Relaxed crystal structures

YbTl3 (Pm-3m), relaxed in r2SCAN:
{"group": "Pm-3m", "cell": {"a": 4.766}, "sites": [["Yb", "1a", 0, 0, 0], ["Tl", "3c", 0, 0.5, 0.5]]}

NaTl2Sn (P4/mmm), relaxed in r2SCAN:
{"group": "P4/mmm", "cell": {"a": 4.853, "c": 4.627}, "sites": [["Na", "1a", 0, 0, 0], ["Sn", "1c", 0.5, 0.5, 0], ["Tl", "2e", 0, 0.5, 0.5]]}

CdTl2In (Fm-3m), relaxed in r2SCAN:
{"group": "Fm-3m", "cell": {"a": 7.603}, "sites": [["Cd", "4a", 0, 0, 0], ["In", "4b", 0.5, 0.5, 0.5], ["Tl", "8c", 0.25, 0.25, 0.25]]}

NaTl2Sn (Fm-3m), relaxed in r2SCAN:
{"group": "Fm-3m", "cell": {"a": 7.649}, "sites": [["Na", "4a", 0, 0, 0], ["Sn", "4b", 0.5, 0.5, 0.5], ["Tl", "8c", 0.25, 0.25, 0.25]]}

YCdTl2 (Fm-3m), relaxed in r2SCAN:
{"group": "Fm-3m", "cell": {"a": 7.433}, "sites": [["Cd", "4a", 0, 0, 0], ["Y", "4b", 0.5, 0.5, 0.5], ["Tl", "8c", 0.25, 0.25, 0.25]]}

NaTl2Sn (I4/mmm), relaxed in r2SCAN:
{"group": "I4/mmm", "cell": {"a": 4.979, "c": 8.903}, "sites": [["Na", "2a", 0, 0, 0], ["Sn", "2b", 0, 0, 0.5], ["Tl", "4d", 0, 0.5, 0.25]]}

CaLaTl2 (Fm-3m), relaxed in PBE:
{"group": "Fm-3m", "cell": {"a": 7.906}, "sites": [["Ca", "4a", 0, 0, 0], ["La", "4b", 0.5, 0.5, 0.5], ["Tl", "8c", 0.25, 0.25, 0.25]]}

SrLaTl2 (Fm-3m), relaxed in PBE:
{"group": "Fm-3m", "cell": {"a": 8.09}, "sites": [["Sr", "4a", 0, 0, 0], ["La", "4b", 0.5, 0.5, 0.5], ["Tl", "8c", 0.25, 0.25, 0.25]]}

CaYTl2 (Fm-3m), relaxed in PBE:
{"group": "Fm-3m", "cell": {"a": 7.692}, "sites": [["Ca", "4a", 0, 0, 0], ["Y", "4b", 0.5, 0.5, 0.5], ["Tl", "8c", 0.25, 0.25, 0.25]]}

CaTl3 (I4/mmm), relaxed in r2SCAN:
{"group": "I4/mmm", "cell": {"a": 4.773, "c": 9.978}, "sites": [["Ca", "2a", 0, 0, 0], ["Tl", "2b", 0, 0, 0.5], ["Tl", "4d", 0, 0.5, 0.25]]}

BaLaTl2 (Fm-3m), relaxed in PBE:
{"group": "Fm-3m", "cell": {"a": 8.281}, "sites": [["Ba", "4a", 0, 0, 0], ["La", "4b", 0.5, 0.5, 0.5], ["Tl", "8c", 0.25, 0.25, 0.25]]}

CaTl2In (P4/mmm), relaxed in r2SCAN:
{"group": "P4/mmm", "cell": {"a": 4.829, "c": 4.687}, "sites": [["Ca", "1a", 0, 0, 0], ["In", "1c", 0.5, 0.5, 0], ["Tl", "2e", 0, 0.5, 0.5]]}
